Relaxed crystal structures

Ag2Sr3O4Br2 (I4/mmm), relaxed in rev-vdW-DF2:
{"group": "I4/mmm", "cell": {"a": 4.212, "c": 22.877}, "sites": [["Ag", "4e", 0, 0, 0.4327], ["Sr", "2a", 0, 0, 0], ["Sr", "4e", 0, 0, 0.1464], ["O", "8g", 0, 0.5, 0.0744], ["Br", "4e", 0, 0, 0.2969]]}

Ba2Cu3O4Br2 (I4/mmm), relaxed in rev-vdW-DF2:
{"group": "I4/mmm", "cell": {"a": 5.555, "c": 14.674}, "sites": [["Ba", "4e", 0, 0, 0.3686], ["Cu", "4c", 0, 0.5, 0], ["Cu", "2a", 0, 0, 0], ["O", "8h", 0.2444, 0.2444, 0], ["Br", "4d", 0, 0.5, 0.25]]}

Ba2Pd3O4Br2 (I4/mmm), relaxed in rev-vdW-DF2:
{"group": "I4/mmm", "cell": {"a": 5.806, "c": 14.222}, "sites": [["Ba", "4e", 0, 0, 0.364], ["Pd", "4c", 0, 0.5, 0], ["Pd", "2a", 0, 0, 0], ["O", "8h", 0.2483, 0.2483, 0], ["Br", "4d", 0, 0.5, 0.25]]}

Ba3Pd2O4Br2 (I4/mmm), relaxed in rev-vdW-DF2:
{"group": "I4/mmm", "cell": {"a": 4.149, "c": 25.187}, "sites": [["Pd", "4e", 0, 0, 0.4341], ["Ba", "2a", 0, 0, 0], ["Ba", "4e", 0, 0, 0.1477], ["O", "8g", 0, 0.5, 0.0761], ["Br", "4e", 0, 0, 0.2956]]}

Ba2Ag3O4Br2 (I4/mmm), relaxed in rev-vdW-DF2:
{"group": "I4/mmm", "cell": {"a": 6.001, "c": 13.582}, "sites": [["Ba", "4e", 0, 0, 0.3614], ["Ag", "4c", 0, 0.5, 0], ["Ag", "2a", 0, 0, 0], ["O", "8h", 0.2606, 0.2606, 0], ["Br", "4d", 0, 0.5, 0.25]]}

Ra2Cu3O4Br2 (I4/mmm), relaxed in rev-vdW-DF2:
{"group": "I4/mmm", "cell": {"a": 5.584, "c": 15.515}, "sites": [["Ra", "4e", 0, 0, 0.3693], ["Cu", "4c", 0, 0.5, 0], ["Cu", "2a", 0, 0, 0], ["O", "8h", 0.2409, 0.2409, 0], ["Br", "4d", 0, 0.5, 0.25]]}

Ra3Ag2O4Br2 (I4/mmm), relaxed in rev-vdW-DF2:
{"group": "I4/mmm", "cell": {"a": 4.366, "c": 25.107}, "sites": [["Ag", "4e", 0, 0, 0.4263], ["Ra", "2a", 0, 0, 0], ["Ra", "4e", 0, 0, 0.1498], ["O", "8g", 0, 0.5, 0.0762], ["Br", "4e", 0, 0, 0.2952]]}

Ra3Au2O4Br2 (I4/mmm), relaxed in rev-vdW-DF2:
{"group": "I4/mmm", "cell": {"a": 4.363, "c": 25.346}, "sites": [["Au", "4e", 0, 0, 0.4294], ["Ra", "2a", 0, 0, 0], ["Ra", "4e", 0, 0, 0.1504], ["O", "8g", 0, 0.5, 0.0767], ["Br", "4e", 0, 0, 0.2941]]}

Ba3Au2O4Br2 (I4/mmm), relaxed in rev-vdW-DF2:
{"group": "I4/mmm", "cell": {"a": 4.311, "c": 24.468}, "sites": [["Au", "4e", 0, 0, 0.4315], ["Ba", "2a", 0, 0, 0], ["Ba", "4e", 0, 0, 0.1495], ["O", "8g", 0, 0.5, 0.0762], ["Br", "4e", 0, 0, 0.295]]}

Ra2Cu3O4Br2 (I4/mmm), relaxed in r2SCAN:
{"group": "I4/mmm", "cell": {"a": 5.539, "c": 15.864}, "sites": [["Ra", "4e", 0, 0, 0.3707], ["Cu", "4c", 0, 0.5, 0], ["Cu", "2a", 0, 0, 0], ["O", "8h", 0.2446, 0.2446, 0], ["Br", "4d", 0, 0.5, 0.25]]}
